Relaxed point defects in ZrSnO3 (R-3)

Each is one defect in a periodic cell, named by the atoms that it adds and removes. Nearby atoms may have rearranged, and its site needn't be the most stable one. Unless it was free, the lattice is the bulk crystal's, which may come from another functional.

Ti in place of one Sn atom (O36Sn11TiZr12, charge -3, atomic moments summing to 0.8 μB), loosely relaxed in r2SCAN+rVV10:
60
Lattice="-2.7123 -7.8297 6.7608 -8.1369 1.5659 6.7608 -8.1369 -1.5659 -6.7608" pbc="T T T"
O -9.972 -1.573 -4.627
Zr -8.148 -1.537 -3.662
O -11.961 -1.268 -2.385
O -8.552 -3.063 -2.256
O -6.645 -1.151 -2.168
Sn -6.74 -2.995 -0.752
Sn -9.815 -2.56 -0.392
Sn -2.819 -1.607 1.065
Sn -10.843 -6.073 1.209
Sn -13.418 -1.657 1.158
Ti -8.129 -1.73 1.629
O -7.244 -0.022 2.037
O -15.291 -4.61 2.15
O -9.883 -7.804 2.19
O -7.317 -6.236 2.222
O -4.536 -4.632 2.166
O -9.963 -1.657 2.244
O -15.356 -1.571 2.158
O -12.676 -6.181 2.292
O -7.187 -3.251 2.276
O -1.845 -3.083 2.258
O -4.57 -1.594 2.252
O -12.599 -3.107 2.437
O -12.674 -0.066 2.361
O -9.963 -4.692 2.517
Zr -13.631 -7.82 3.25
Zr -16.25 -3.166 3.244
Zr -2.749 -4.675 3.31
Zr -10.819 -0.047 3.345
Zr -5.417 0.028 3.302
Zr -8.109 -7.798 3.388
Zr -5.381 -3.142 3.439
Zr -13.547 -4.66 3.529
Zr -8.133 -4.743 3.502
Zr -10.881 -3.137 3.702
O -11.918 -8.056 4.325
O -3.554 -6.346 4.285
O -17.219 -4.716 4.32
O -8.942 0.101 4.28
O -6.245 -7.85 4.372
O -14.515 -6.295 4.38
O -6.348 -1.526 4.385
O -6.291 -4.687 4.5
O -14.734 -3.371 4.545
O -3.749 -3.447 4.487
O -8.933 -3.111 4.539
O -8.663 -6.306 4.589
O -11.286 -1.446 4.648
O -11.951 -4.454 4.691
Sn -16.349 -6.307 5.435
Sn -5.309 -6.296 5.486
Sn -8.142 -1.407 5.53
Sn -10.734 -7.566 6.022
Sn -13.642 -4.62 7.815
Sn -8.089 -4.632 7.769
O -12.672 -6.317 8.827
O -7.25 -6.318 8.805
O -9.989 -4.645 8.8
Zr -10.86 -6.233 9.791
O -9.137 -6.253 11.014

Ti in place of one Sn atom (O36Sn11TiZr12, charge -1, atomic moments summing to 0.8 μB), loosely relaxed in r2SCAN+rVV10:
60
Lattice="-2.7123 -7.8297 6.7608 -8.1369 1.5659 6.7608 -8.1369 -1.5659 -6.7608" pbc="T T T"
O -9.933 -1.562 -4.584
Zr -8.133 -1.585 -3.51
O -8.95 -3.156 -2.396
O -6.376 -1.555 -2.394
O -11.689 -1.508 -2.325
Sn -10.751 -3.135 -1.232
Sn -5.497 -3.134 -1.241
Sn -10.807 -6.195 1.106
Sn -13.466 -1.575 1.107
Sn -2.812 -1.591 1.103
O -9.949 -7.883 2.143
O -1.764 -3.163 2.137
O -15.374 -1.563 2.144
O -12.685 -6.26 2.189
O -7.305 -6.235 2.233
O -15.334 -4.696 2.163
O -4.498 -4.634 2.236
O -12.627 -3.206 2.239
O -12.577 0.023 2.24
O -7.126 0.103 2.244
O -9.903 -4.675 2.298
O -10.095 -1.605 2.256
O -4.596 -1.591 2.287
Ti -8.229 -1.411 2.359
O -7.27 -3.079 2.502
Zr -8.147 -7.864 3.234
Zr -16.251 -3.132 3.207
Zr -13.532 -7.839 3.256
Zr -13.587 -4.727 3.311
Zr -2.666 -4.704 3.251
Zr -10.889 -3.211 3.409
Zr -5.348 -0.012 3.417
Zr -8.116 -4.766 3.519
Zr -5.376 -3.185 3.494
Zr -10.819 0.027 3.498
O -17.141 -4.647 4.349
O -11.768 -7.913 4.382
O -9.059 -6.357 4.439
O -14.416 -6.3 4.4
O -14.499 -3.18 4.373
O -3.525 -3.148 4.422
O -6.521 -7.874 4.452
O -3.467 -6.122 4.454
O -11.833 -4.727 4.46
O -6.314 -4.717 4.5
O -11.711 -1.594 4.511
O -9.188 -3.363 4.588
O -6.041 -1.57 4.605
O -9.518 0.849 4.94
Sn -8.196 -1.446 5.3
Sn -10.879 -6.355 5.548
Sn -16.259 -6.222 5.507
Sn -5.219 -6.605 5.605
Sn -8.166 -4.767 7.865
Sn -13.562 -4.7 7.925
O -7.202 -6.334 8.989
O -10.006 -4.747 8.983
O -12.665 -6.269 9.053
Zr -10.894 -6.274 10.228
O -9.056 -6.319 11.257

Ti in place of one Sn atom (O36Sn11TiZr12, charge +1, atomic moments summing to 0.9 μB), loosely relaxed in r2SCAN+rVV10:
60
Lattice="-2.7123 -7.8297 6.7608 -8.1369 1.5659 6.7608 -8.1369 -1.5659 -6.7608" pbc="T T T"
O -9.915 -1.511 -4.43
Zr -8.139 -1.571 -3.313
O -11.821 -1.528 -2.269
O -6.33 -1.509 -2.262
O -9.008 -3.135 -2.226
Sn -10.886 -3.158 -1.162
Sn -5.362 -3.098 -1.159
Sn -10.92 -6.304 1.172
Sn -13.642 -1.607 1.175
Sn -2.629 -1.539 1.179
O -7.178 -3.222 2.107
O -7.293 -6.3 2.179
O -4.449 -4.687 2.192
O -10.032 -1.601 2.164
O -4.487 -1.544 2.242
O -12.671 0.008 2.226
O -7.149 0.058 2.153
O -9.956 -7.883 2.298
O -12.73 -6.249 2.334
O -9.963 -4.71 2.259
O -15.333 -4.642 2.329
O -12.682 -3.188 2.285
O -1.764 -3.166 2.302
O -15.448 -1.563 2.31
Ti -8.168 -1.532 2.691
Zr -8.105 -4.734 3.223
Zr -5.395 -3.177 3.188
Zr -10.908 -3.156 3.296
Zr -10.902 0.006 3.274
Zr -5.383 0.041 3.298
Zr -13.544 -7.821 3.43
Zr -8.166 -7.837 3.351
Zr -2.696 -4.684 3.4
Zr -16.27 -3.127 3.438
Zr -13.589 -4.708 3.482
O -8.934 -2.977 4.201
O -6.523 -1.584 4.183
O -8.959 -0.128 4.201
O -6.333 -7.882 4.401
O -3.567 -6.311 4.411
O -8.939 -6.229 4.44
O -6.341 -4.651 4.358
O -3.702 -3.184 4.437
O -11.657 -1.559 4.441
O -11.77 -7.856 4.528
O -14.439 -6.279 4.541
O -17.214 -4.673 4.507
O -11.74 -4.629 4.501
O -14.483 -3.145 4.528
Sn -5.443 -6.237 5.498
Sn -16.339 -6.336 5.588
Sn -10.781 -6.26 5.596
Sn -8.134 -1.567 5.644
Sn -13.56 -4.709 7.834
Sn -8.069 -4.634 7.926
O -12.652 -6.302 8.948
O -7.188 -6.264 9.026
O -9.96 -4.661 8.979
Zr -10.836 -6.216 9.981
O -9.106 -6.332 11.179

Ti in place of one Sn atom (O36Sn11TiZr12, charge +2), loosely relaxed in HSE06:
60
Lattice="-2.7123 -7.8297 6.7608 -8.1369 1.5659 6.7608 -8.1369 -1.5659 -6.7608" pbc="T T T"
O -9.917 -1.511 -4.417
Zr -8.146 -1.569 -3.308
O -11.845 -1.523 -2.287
O -6.327 -1.496 -2.278
O -9.003 -3.133 -2.225
Sn -10.877 -3.15 -1.173
Sn -5.354 -3.099 -1.192
Sn -10.912 -6.302 1.191
Sn -13.658 -1.602 1.187
Sn -2.637 -1.536 1.205
O -7.293 -6.27 2.199
O -4.478 -4.665 2.211
O -7.25 -3.103 2.152
O -9.904 -1.578 2.163
O -12.646 0.013 2.223
O -7.241 -0.043 2.162
O -9.947 -7.887 2.308
O -12.737 -6.251 2.335
O -9.94 -4.687 2.262
O -15.328 -4.628 2.333
O -12.658 -3.18 2.275
O -1.766 -3.176 2.311
O -15.457 -1.56 2.326
O -4.521 -1.552 2.251
Ti -8.136 -1.571 2.715
Zr -5.372 -3.169 3.241
Zr -8.161 -7.848 3.332
Zr -8.128 -4.758 3.269
Zr -10.905 -3.164 3.285
Zr -10.9 0.011 3.276
Zr -5.371 0.035 3.301
Zr -13.547 -7.815 3.418
Zr -2.692 -4.689 3.374
Zr -16.268 -3.121 3.448
Zr -13.585 -4.7 3.464
O -8.918 -2.939 4.195
O -6.549 -1.578 4.19
O -8.922 -0.197 4.181
O -6.32 -7.895 4.384
O -3.565 -6.324 4.396
O -8.932 -6.232 4.434
O -6.361 -4.625 4.357
O -3.708 -3.197 4.431
O -11.628 -1.561 4.404
O -11.788 -7.863 4.522
O -14.431 -6.27 4.515
O -17.229 -4.671 4.486
O -11.729 -4.608 4.474
O -14.48 -3.153 4.515
Sn -5.446 -6.239 5.483
Sn -16.333 -6.331 5.556
Sn -10.806 -6.266 5.58
Sn -8.133 -1.564 5.683
Sn -13.552 -4.718 7.855
Sn -8.065 -4.627 7.941
O -12.637 -6.318 8.965
O -7.207 -6.285 9.02
O -9.977 -4.683 8.98
Zr -10.842 -6.208 9.999
O -9.116 -6.355 11.148

Ti in place of one Sn atom (O36Sn11TiZr12, charge +1, atomic moments summing to 0.9 μB), relaxed in HSE06:
60
Lattice="-2.7123 -7.8297 6.7608 -8.1369 1.5659 6.7608 -8.1369 -1.5659 -6.7608" pbc="T T T"
O -9.91 -1.506 -4.417
Zr -8.142 -1.57 -3.305
O -11.83 -1.521 -2.28
O -6.334 -1.5 -2.264
O -9.005 -3.135 -2.228
Sn -10.895 -3.159 -1.185
Sn -5.364 -3.1 -1.173
Sn -10.918 -6.307 1.2
Sn -13.643 -1.603 1.196
Sn -2.63 -1.536 1.205
O -7.173 -3.236 2.108
O -7.296 -6.303 2.186
O -4.448 -4.68 2.195
O -10.027 -1.596 2.182
O -4.499 -1.545 2.246
O -12.668 0.012 2.238
O -7.153 0.062 2.166
O -9.952 -7.892 2.31
O -12.734 -6.251 2.348
O -9.958 -4.701 2.263
O -15.329 -4.635 2.343
O -12.678 -3.191 2.291
O -1.76 -3.17 2.312
O -15.451 -1.561 2.327
Ti -8.163 -1.541 2.693
Zr -8.107 -4.737 3.216
Zr -5.399 -3.177 3.182
Zr -10.905 -3.155 3.29
Zr -10.902 0.004 3.274
Zr -5.386 0.039 3.289
Zr -13.545 -7.822 3.435
Zr -8.164 -7.837 3.353
Zr -2.699 -4.683 3.394
Zr -16.271 -3.124 3.444
Zr -13.584 -4.706 3.482
O -8.931 -2.978 4.188
O -6.528 -1.585 4.168
O -8.961 -0.12 4.196
O -6.346 -4.648 4.343
O -6.336 -7.889 4.394
O -3.558 -6.309 4.398
O -8.935 -6.231 4.429
O -3.71 -3.193 4.423
O -11.649 -1.562 4.429
O -11.777 -7.863 4.529
O -14.431 -6.276 4.533
O -17.223 -4.663 4.499
O -11.742 -4.616 4.493
O -14.486 -3.154 4.525
Sn -5.44 -6.237 5.475
Sn -16.338 -6.33 5.569
Sn -10.784 -6.257 5.576
Sn -8.138 -1.562 5.62
Sn -13.556 -4.716 7.854
Sn -8.066 -4.634 7.95
O -12.645 -6.31 8.96
O -7.183 -6.272 9.032
O -9.962 -4.661 8.988
Zr -10.831 -6.216 9.979
O -9.103 -6.337 11.165

Ti in place of one Sn atom (O36Sn11TiZr12, atomic moments summing to 1.6 μB), relaxed in HSE06:
60
Lattice="-2.7123 -7.8297 6.7608 -8.1369 1.5659 6.7608 -8.1369 -1.5659 -6.7608" pbc="T T T"
O -9.915 -1.521 -4.474
Zr -8.138 -1.567 -3.37
O -8.988 -3.133 -2.283
O -11.779 -1.511 -2.294
O -6.354 -1.518 -2.291
Sn -10.843 -3.125 -1.196
Sn -5.437 -3.115 -1.184
Sn -10.861 -6.257 1.199
Sn -13.566 -1.583 1.195
Sn -2.711 -1.558 1.191
Ti -8.12 -1.495 1.786
O -7.212 -3.227 2.246
O -10.061 -1.594 2.234
O -7.136 0.148 2.179
O -9.928 -7.88 2.281
O -7.292 -6.271 2.27
O -12.717 -6.247 2.295
O -15.341 -4.656 2.303
O -9.931 -4.68 2.304
O -4.486 -4.658 2.276
O -12.659 -3.189 2.298
O -1.791 -3.17 2.288
O -15.429 -1.561 2.28
O -4.571 -1.555 2.273
O -12.638 0.033 2.274
Zr -5.43 -3.137 3.335
Zr -13.55 -7.821 3.364
Zr -8.142 -7.834 3.355
Zr -13.57 -4.698 3.427
Zr -8.137 -4.709 3.377
Zr -2.715 -4.68 3.399
Zr -16.274 -3.129 3.365
Zr -10.871 -3.14 3.365
Zr -10.861 -0.009 3.365
Zr -5.405 0.021 3.374
O -9.064 -3.157 4.437
O -6.313 -1.56 4.41
O -9.039 0.022 4.401
O -11.779 -7.875 4.474
O -6.354 -7.882 4.451
O -14.418 -6.278 4.489
O -8.974 -6.279 4.478
O -3.562 -6.272 4.461
O -11.781 -4.653 4.49
O -6.348 -4.651 4.46
O -17.207 -4.642 4.48
O -14.508 -3.166 4.486
O -3.667 -3.164 4.464
O -11.695 -1.567 4.473
Sn -5.431 -6.27 5.546
Sn -8.138 -1.563 5.545
Sn -16.287 -6.271 5.562
Sn -10.835 -6.289 5.576
Sn -13.57 -4.691 7.943
Sn -8.133 -4.683 7.954
O -12.64 -6.308 9.027
O -7.194 -6.293 9.04
O -9.997 -4.663 9.036
Zr -10.848 -6.235 10.092
O -9.081 -6.306 11.217

Ti in place of one Sn atom (O36Sn11TiZr12, charge -1, atomic moments summing to 0.9 μB), relaxed in HSE06:
60
Lattice="-2.7123 -7.8297 6.7608 -8.1369 1.5659 6.7608 -8.1369 -1.5659 -6.7608" pbc="T T T"
O -9.929 -1.549 -4.572
Zr -8.137 -1.588 -3.501
O -8.952 -3.157 -2.397
O -6.387 -1.549 -2.382
O -11.704 -1.503 -2.335
Sn -10.773 -3.142 -1.267
Sn -5.492 -3.135 -1.252
Sn -10.817 -6.205 1.134
Sn -13.462 -1.571 1.136
Sn -2.796 -1.59 1.119
O -9.947 -7.896 2.158
O -12.693 -6.259 2.21
O -7.294 -6.259 2.239
O -15.332 -4.692 2.185
O -4.487 -4.655 2.239
O -1.755 -3.169 2.15
O -15.375 -1.563 2.166
O -9.91 -4.668 2.284
O -12.63 -3.209 2.253
O -10.116 -1.591 2.272
O -4.592 -1.579 2.271
Ti -8.238 -1.398 2.326
O -12.579 0.024 2.271
O -7.129 0.126 2.258
O -7.256 -3.106 2.448
Zr -16.248 -3.132 3.217
Zr -8.157 -7.859 3.253
Zr -13.533 -7.838 3.269
Zr -13.585 -4.726 3.322
Zr -2.669 -4.693 3.267
Zr -10.877 -3.202 3.395
Zr -5.398 -3.186 3.449
Zr -5.359 -0.016 3.4
Zr -8.104 -4.749 3.473
Zr -10.841 0.021 3.52
O -11.77 -7.914 4.384
O -14.414 -6.298 4.403
O -9.052 -6.338 4.415
O -17.143 -4.637 4.356
O -14.503 -3.186 4.379
O -3.549 -3.148 4.399
O -6.537 -7.893 4.465
O -3.443 -6.118 4.466
O -11.83 -4.708 4.452
O -6.331 -4.688 4.471
O -9.165 -3.341 4.54
O -11.697 -1.601 4.52
O -6.073 -1.575 4.552
O -9.53 0.872 4.923
Sn -8.192 -1.455 5.285
Sn -10.865 -6.337 5.517
Sn -16.261 -6.222 5.5
Sn -5.197 -6.644 5.598
Sn -8.172 -4.761 7.886
Sn -13.541 -4.738 7.955
O -7.197 -6.329 9.001
O -10.008 -4.744 9.013
O -12.631 -6.33 9.064
Zr -10.876 -6.257 10.247
O -9.054 -6.33 11.264

Ti in place of one Sn atom (O36Sn11TiZr12, charge -2), relaxed in HSE06:
60
Lattice="-2.7123 -7.8297 6.7608 -8.1369 1.5659 6.7608 -8.1369 -1.5659 -6.7608" pbc="T T T"
O -9.958 -1.585 -4.363
Zr -8.113 -1.555 -3.382
O -6.317 -1.433 -2.343
O -11.966 -1.199 -2.161
O -8.677 -3.138 -2.15
Sn -5.431 -3.087 -1.266
Sn -9.889 -2.965 -0.431
Sn -10.962 -6.321 1.072
Sn -13.585 -1.535 1.134
Sn -2.725 -1.6 1.301
Ti -8.278 -1.834 1.774
O -7.319 -6.202 2.131
O -10.035 -4.749 2.122
O -7.023 -3.219 2.111
O -10.128 -1.394 2.117
O -9.96 -7.916 2.197
O -12.766 -6.277 2.207
O -15.33 -4.642 2.247
O -12.619 -3.138 2.175
O -15.466 -1.569 2.244
O -12.683 0.089 2.229
O -4.441 -4.665 2.253
O -7.271 -0.119 2.261
O -1.814 -3.156 2.426
O -4.463 -1.583 2.471
Zr -8.192 -4.551 3.178
Zr -10.751 -3.06 3.221
Zr -8.179 -7.71 3.253
Zr -13.488 -4.664 3.299
Zr -13.617 -7.835 3.416
Zr -16.243 -3.16 3.37
Zr -10.943 0.057 3.371
Zr -2.721 -4.767 3.487
Zr -5.359 -3.2 3.479
Zr -5.425 -0.032 3.481
O -9.053 -6.191 4.315
O -6.417 -7.798 4.41
O -3.582 -6.407 4.415
O -14.391 -6.181 4.43
O -6.465 -4.69 4.396
O -11.72 -4.623 4.353
O -14.426 -3.159 4.408
O -11.717 -1.552 4.403
O -9.119 -0.005 4.385
O -11.78 -7.861 4.459
O -17.142 -4.702 4.482
O -6.366 -1.627 4.473
O -3.819 -3.597 4.627
O -9.115 -3.184 4.56
Sn -16.238 -6.356 5.512
Sn -10.818 -6.187 5.468
Sn -5.436 -6.214 5.484
Sn -8.211 -1.563 5.57
Sn -8.121 -4.731 7.939
Sn -13.541 -4.619 7.892
O -7.247 -6.356 9.014
O -12.697 -6.268 8.979
O -9.99 -4.741 8.987
Zr -10.87 -6.344 9.959
O -9.165 -6.315 11.177

Ti in place of one Sn atom (O36Sn11TiZr12, charge -3, atomic moments summing to 0.9 μB), loosely relaxed in HSE06:
60
Lattice="-2.7123 -7.8297 6.7608 -8.1369 1.5659 6.7608 -8.1369 -1.5659 -6.7608" pbc="T T T"
O -9.957 -1.565 -4.633
Zr -8.15 -1.531 -3.654
O -11.968 -1.259 -2.419
O -8.545 -3.062 -2.263
O -6.668 -1.132 -2.136
Sn -6.719 -3.019 -0.812
Sn -9.761 -2.525 -0.388
Sn -2.807 -1.614 1.085
Sn -10.836 -6.084 1.233
Sn -13.424 -1.637 1.185
Ti -8.108 -1.743 1.677
O -7.241 -0.008 2.026
O -9.869 -7.817 2.212
O -15.296 -4.597 2.155
O -4.525 -4.632 2.176
O -15.366 -1.566 2.172
O -4.577 -1.597 2.246
O -12.685 -6.172 2.287
O -7.32 -6.248 2.251
O -7.173 -3.282 2.281
O -1.841 -3.093 2.27
O -9.985 -1.646 2.258
O -12.608 -3.107 2.432
O -12.68 -0.061 2.395
O -9.956 -4.698 2.526
Zr -13.639 -7.818 3.225
Zr -16.254 -3.17 3.244
Zr -2.747 -4.682 3.319
Zr -10.82 -0.051 3.348
Zr -5.42 0.027 3.282
Zr -8.105 -7.793 3.421
Zr -5.375 -3.148 3.434
Zr -13.544 -4.658 3.522
Zr -8.132 -4.744 3.508
Zr -10.881 -3.133 3.68
O -11.933 -8.048 4.306
O -3.55 -6.347 4.28
O -17.217 -4.716 4.311
O -8.943 0.105 4.273
O -6.248 -7.856 4.389
O -14.508 -6.296 4.358
O -6.349 -1.527 4.355
O -6.293 -4.67 4.503
O -3.752 -3.456 4.481
O -8.943 -3.112 4.524
O -8.639 -6.298 4.605
O -14.742 -3.377 4.553
O -11.285 -1.453 4.638
O -11.962 -4.438 4.67
Sn -16.336 -6.315 5.408
Sn -5.314 -6.289 5.471
Sn -8.141 -1.412 5.504
Sn -10.775 -7.579 6.007
Sn -13.645 -4.628 7.848
Sn -8.102 -4.625 7.783
O -12.673 -6.32 8.835
O -7.25 -6.321 8.791
O -10.001 -4.648 8.809
Zr -10.862 -6.235 9.789
O -9.138 -6.261 10.996

Ti in place of one Sn atom (O36Sn11TiZr12, charge -4), loosely relaxed in HSE06:
60
Lattice="-2.7123 -7.8297 6.7608 -8.1369 1.5659 6.7608 -8.1369 -1.5659 -6.7608" pbc="T T T"
O -9.974 -1.537 -4.664
Zr -8.134 -1.575 -3.687
O -8.77 -3.078 -2.415
O -6.504 -1.376 -2.408
O -11.914 -1.263 -2.326
Sn -9.719 -2.688 -0.508
Sn -6.403 -2.457 -0.518
Sn -13.419 -1.641 1.129
Sn -2.84 -1.621 1.11
Sn -10.873 -6.107 1.166
Ti -8.134 -1.631 1.591
O -9.887 -7.825 2.118
O -15.33 -4.66 2.136
O -15.379 -1.613 2.1
O -7.276 -6.23 2.156
O -4.532 -4.624 2.203
O -1.87 -3.147 2.24
O -9.921 -1.621 2.248
O -7.257 -0.004 2.203
O -12.683 -6.223 2.262
O -7.191 -3.152 2.263
O -4.553 -1.563 2.349
O -12.598 -0.041 2.264
O -9.951 -4.68 2.401
O -12.597 -3.121 2.35
Zr -13.586 -7.841 3.277
Zr -8.128 -7.812 3.303
Zr -16.245 -3.161 3.272
Zr -8.137 -4.754 3.395
Zr -2.757 -4.662 3.353
Zr -10.826 -0.043 3.354
Zr -5.404 0.04 3.412
Zr -13.559 -4.661 3.462
Zr -5.396 -3.132 3.453
Zr -10.88 -3.15 3.611
O -11.85 -8.1 4.334
O -6.3 -7.867 4.366
O -14.467 -6.298 4.375
O -3.582 -6.32 4.377
O -17.227 -4.702 4.355
O -8.989 0.1 4.388
O -8.684 -6.314 4.453
O -6.341 -4.675 4.466
O -14.716 -3.403 4.465
O -3.779 -3.443 4.511
O -8.961 -3.165 4.485
O -6.335 -1.54 4.461
O -11.939 -4.462 4.58
O -11.312 -1.489 4.584
Sn -16.276 -6.25 5.457
Sn -5.409 -6.296 5.479
Sn -8.185 -1.494 5.533
Sn -11.002 -7.531 6.242
Sn -8.137 -4.687 7.837
Sn -13.563 -4.617 7.804
O -12.642 -6.295 8.936
O -7.258 -6.336 8.902
O -10.014 -4.674 8.905
Zr -10.869 -6.227 9.949
O -9.12 -6.247 11.134

Mo in place of one Sn atom (MoO36Sn11Zr12, charge +4), loosely relaxed in r2SCAN+rVV10:
60
Lattice="-2.7123 -7.8297 6.7608 -8.1369 1.5659 6.7608 -8.1369 -1.5659 -6.7608" pbc="T T T"
O -9.936 -1.526 -4.466
Zr -8.161 -1.584 -3.357
O -11.814 -1.52 -2.288
O -6.338 -1.522 -2.298
O -9.002 -3.13 -2.232
Sn -5.389 -3.105 -1.158
Sn -10.811 -3.106 -1.107
Sn -10.882 -6.267 1.135
Sn -13.644 -1.616 1.144
Sn -2.658 -1.549 1.151
O -7.282 -3.047 2.054
O -9.838 -1.577 2.07
O -7.287 -0.104 2.057
O -7.283 -6.259 2.234
O -4.538 -1.558 2.247
O -12.635 -0.003 2.227
O -9.955 -7.871 2.279
O -12.715 -6.233 2.288
O -9.92 -4.659 2.275
O -4.486 -4.672 2.256
O -15.344 -4.628 2.289
O -12.641 -3.167 2.281
O -1.77 -3.166 2.289
O -15.448 -1.566 2.28
Mo -8.134 -1.576 2.661
Zr -8.202 -7.876 3.318
Zr -8.151 -4.826 3.341
Zr -5.298 -3.174 3.311
Zr -10.953 0.064 3.346
Zr -5.3 0.055 3.335
Zr -13.506 -7.795 3.364
Zr -13.622 -4.717 3.428
Zr -2.641 -4.662 3.372
Zr -10.957 -3.223 3.36
Zr -16.257 -3.108 3.44
O -8.891 -2.889 4.148
O -6.604 -1.569 4.132
O -8.902 -0.243 4.137
O -6.339 -7.871 4.426
O -3.575 -6.301 4.443
O -6.385 -4.569 4.409
O -11.597 -1.565 4.44
O -11.786 -7.874 4.505
O -14.438 -6.285 4.489
O -8.958 -6.255 4.47
O -17.197 -4.684 4.486
O -11.744 -4.652 4.502
O -3.673 -3.169 4.473
O -14.467 -3.149 4.5
Sn -16.3 -6.33 5.594
Sn -10.851 -6.329 5.642
Sn -5.467 -6.203 5.561
Sn -8.13 -1.554 5.74
Sn -13.548 -4.724 7.862
Sn -8.094 -4.63 7.9
O -12.63 -6.336 8.997
O -7.226 -6.282 9.001
O -9.984 -4.702 8.995
Zr -10.868 -6.147 10.082
O -9.126 -6.398 11.171

Mo in place of one Sn atom (MoO36Sn11Zr12, charge +2, atomic moments summing to 1.8 μB), loosely relaxed in r2SCAN+rVV10:
60
Lattice="-2.7123 -7.8297 6.7608 -8.1369 1.5659 6.7608 -8.1369 -1.5659 -6.7608" pbc="T T T"
O -9.916 -1.528 -4.454
Zr -8.149 -1.574 -3.319
O -11.829 -1.504 -2.317
O -6.338 -1.537 -2.261
O -9.007 -3.134 -2.222
Sn -5.347 -3.127 -1.166
Sn -10.861 -3.087 -1.145
Sn -13.675 -1.58 1.143
Sn -10.871 -6.314 1.158
Sn -2.635 -1.567 1.183
O -10.036 -1.545 2.093
O -7.229 0.073 2.101
O -12.691 -3.174 2.217
O -7.211 -3.207 2.177
O -4.517 -1.571 2.245
O -12.685 0.016 2.218
O -9.944 -7.886 2.307
O -7.286 -6.287 2.255
O -12.717 -6.245 2.273
O -9.919 -4.703 2.257
O -4.468 -4.682 2.267
O -15.344 -4.626 2.294
O -1.77 -3.178 2.317
O -15.464 -1.563 2.296
Mo -8.105 -1.58 2.742
Zr -10.925 -3.153 3.21
Zr -10.924 0.004 3.242
Zr -8.134 -4.793 3.337
Zr -5.345 -3.18 3.304
Zr -5.358 0.059 3.253
Zr -8.18 -7.865 3.384
Zr -13.533 -7.805 3.365
Zr -13.581 -4.708 3.421
Zr -2.671 -4.681 3.429
Zr -16.259 -3.121 3.447
O -8.952 -2.944 4.2
O -6.489 -1.558 4.217
O -8.914 -0.228 4.172
O -6.332 -7.907 4.422
O -3.559 -6.319 4.445
O -11.74 -4.611 4.439
O -6.356 -4.63 4.434
O -11.661 -1.575 4.39
O -11.795 -7.86 4.505
O -14.427 -6.274 4.484
O -8.968 -6.257 4.492
O -17.191 -4.681 4.509
O -14.462 -3.154 4.497
O -3.671 -3.173 4.486
Sn -5.437 -6.277 5.543
Sn -16.291 -6.342 5.575
Sn -10.871 -6.251 5.597
Sn -8.12 -1.562 5.721
Sn -13.571 -4.693 7.877
Sn -8.095 -4.608 7.901
O -12.654 -6.284 8.988
O -7.201 -6.261 8.966
O -9.972 -4.656 8.985
Zr -10.836 -6.183 9.994
O -9.092 -6.339 11.144

Mo in place of one Sn atom (MoO36Sn11Zr12), loosely relaxed in r2SCAN+rVV10:
60
Lattice="-2.7123 -7.8297 6.7608 -8.1369 1.5659 6.7608 -8.1369 -1.5659 -6.7608" pbc="T T T"
O -9.908 -1.506 -4.46
Zr -8.168 -1.57 -3.305
O -6.334 -1.551 -2.256
O -11.833 -1.525 -2.293
O -9.019 -3.142 -2.233
Sn -10.916 -3.117 -1.17
Sn -5.312 -3.14 -1.196
Sn -10.903 -6.36 1.185
Sn -13.655 -1.591 1.161
Sn -2.648 -1.54 1.182
O -7.253 -3.328 2.026
O -10.028 -1.586 2.111
O -7.228 0.17 2.066
O -7.285 -6.332 2.217
O -4.505 -4.651 2.207
O -12.669 -3.185 2.234
O -4.461 -1.545 2.25
O -12.648 -0.012 2.218
O -9.924 -7.916 2.31
O -12.732 -6.269 2.3
O -9.957 -4.754 2.261
O -15.328 -4.637 2.306
O -1.766 -3.156 2.29
O -15.454 -1.564 2.309
Mo -7.823 -1.585 2.875
Zr -10.852 -3.121 3.177
Zr -10.818 -0.036 3.192
Zr -8.118 -4.798 3.259
Zr -5.523 -3.088 3.255
Zr -5.49 -0.024 3.287
Zr -8.126 -7.903 3.385
Zr -13.627 -7.849 3.385
Zr -13.544 -4.711 3.439
Zr -2.792 -4.599 3.392
Zr -16.276 -3.143 3.435
O -8.865 -2.944 4.217
O -8.864 -0.188 4.216
O -6.302 -7.931 4.408
O -3.587 -6.279 4.418
O -6.374 -4.655 4.393
O -11.623 -1.577 4.386
O -11.805 -7.855 4.5
O -14.436 -6.26 4.503
O -8.946 -6.284 4.456
O -17.245 -4.665 4.483
O -11.719 -4.603 4.453
O -14.469 -3.158 4.498
O -3.71 -3.132 4.464
O -6.431 -1.542 4.549
Sn -5.454 -6.266 5.497
Sn -16.335 -6.302 5.554
Sn -10.841 -6.255 5.561
Sn -8.189 -1.554 5.82
Sn -13.565 -4.657 7.861
Sn -8.101 -4.637 7.926
O -12.652 -6.26 8.968
O -7.227 -6.266 8.993
O -9.992 -4.605 8.973
Zr -10.818 -6.148 9.976
O -9.108 -6.296 11.161
